Relaxed structures: YPd3AuB

In YPd3AuB, one Y atom in 6 (18-fold site) was replaced by Ca, Lu or Hf. All runs used one cell of 36 atoms, in which the atoms and the lattice relaxed.

YPd3AuB (P6/mmm), relaxed in r2SCAN:
{"group": "P6/mmm", "cell": {"a": 5.456, "c": 7.592}, "sites": [["Au", "2c", "1/3", "2/3", 0], ["B", "2d", "1/3", "2/3", 0.5], ["Pd", "6i", 0, 0.5, 0.3074], ["Y", "1a", 0, 0, 0], ["Y", "1b", 0, 0, 0.5]]}

YPd3AuB (P6/mmm), relaxed in PBEsol:
{"group": "P6/mmm", "cell": {"a": 5.414, "c": 7.534}, "sites": [["Au", "2c", "1/3", "2/3", 0], ["B", "2d", "1/3", "2/3", 0.5], ["Pd", "6i", 0, 0.5, 0.3065], ["Y", "1a", 0, 0, 0], ["Y", "1b", 0, 0, 0.5]]}

Ca substituting for Y (18-fold site) in YPd3AuB (P6/mmm), 1 in 6, relaxed in r2SCAN:
{"group": "R-3m", "cell": {"a": 9.459, "c": 22.741}, "sites": [["Au", "18f", 0, 0.3342, 0], ["B", "18g", 0, 0.3334, 0.5], ["Ca", "3b", 0, 0, 0.5], ["Pd", "18h", 0.0001, 0.5001, 0.4356], ["Pd", "18h", 0.0022, 0.5011, 0.7691], ["Pd", "18h", 0.0025, 0.5012, 0.8973], ["Y", "3a", 0, 0, 0], ["Y", "6c", 0, 0, 0.1662], ["Y", "6c", 0, 0, 0.3315]]}

Ca substituting for Y (18-fold site) in YPd3AuB (P6/mmm), 1 in 6, relaxed in PBEsol:
{"group": "R-3m", "cell": {"a": 9.387, "c": 22.561}, "sites": [["Au", "18f", 0, 0.3341, 0], ["B", "18g", 0, 0.3334, 0.5], ["Ca", "3b", 0, 0, 0.5], ["Pd", "18h", 0.0001, 0.5, 0.4353], ["Pd", "18h", 0.0021, 0.5011, 0.7688], ["Pd", "18h", 0.0024, 0.5012, 0.8976], ["Y", "3a", 0, 0, 0], ["Y", "6c", 0, 0, 0.1663], ["Y", "6c", 0, 0, 0.3319]]}

Lu substituting for Y (18-fold site) in YPd3AuB (P6/mmm), 1 in 6, relaxed in r2SCAN:
{"group": "R-3m", "cell": {"a": 9.438, "c": 22.777}, "sites": [["Au", "18f", 0, 0.3333, 0], ["B", "18g", 0, 0.3334, 0.5], ["Lu", "3b", 0, 0, 0.5], ["Pd", "18h", 0.0006, 0.5003, 0.5642], ["Pd", "18h", 0.0013, 0.5007, 0.1026], ["Pd", "18h", 0.0017, 0.5009, 0.2307], ["Y", "3a", 0, 0, 0], ["Y", "6c", 0, 0, 0.1671], ["Y", "6c", 0, 0, 0.3354]]}

Lu substituting for Y (18-fold site) in YPd3AuB (P6/mmm), 1 in 6, relaxed in PBEsol:
{"group": "R-3m", "cell": {"a": 9.367, "c": 22.599}, "sites": [["Au", "18f", 0, 0.3334, 0], ["B", "18g", 0, 0.3335, 0.5], ["Lu", "3b", 0, 0, 0.5], ["Pd", "18h", 0.0004, 0.5002, 0.5645], ["Pd", "18h", 0.0012, 0.5006, 0.1023], ["Pd", "18h", 0.0014, 0.5007, 0.231], ["Y", "3a", 0, 0, 0], ["Y", "6c", 0, 0, 0.167], ["Y", "6c", 0, 0, 0.3349]]}

Hf substituting for Y (18-fold site) in YPd3AuB (P6/mmm), 1 in 6, relaxed in r2SCAN:
{"group": "R-3m", "cell": {"a": 9.419, "c": 22.76}, "sites": [["Au", "18f", 0, 0.3327, 0], ["B", "18g", 0, 0.3335, 0.5], ["Hf", "3b", 0, 0, 0.5], ["Pd", "18h", 0.0019, 0.501, 0.5642], ["Pd", "18h", 0.0042, 0.5021, 0.1025], ["Pd", "18h", 0.0056, 0.5028, 0.2302], ["Y", "3a", 0, 0, 0], ["Y", "6c", 0, 0, 0.1682], ["Y", "6c", 0, 0, 0.3412]]}

Hf substituting for Y (18-fold site) in YPd3AuB (P6/mmm), 1 in 6, relaxed in PBEsol:
{"group": "R-3m", "cell": {"a": 9.348, "c": 22.594}, "sites": [["Au", "18f", 0, 0.3328, 0], ["B", "18g", 0, 0.3337, 0.5], ["Hf", "3b", 0, 0, 0.5], ["Pd", "18h", 0.0014, 0.5007, 0.5646], ["Pd", "18h", 0.0041, 0.5021, 0.1023], ["Pd", "18h", 0.0051, 0.5026, 0.2305], ["Y", "3a", 0, 0, 0], ["Y", "6c", 0, 0, 0.1679], ["Y", "6c", 0, 0, 0.3399]]}
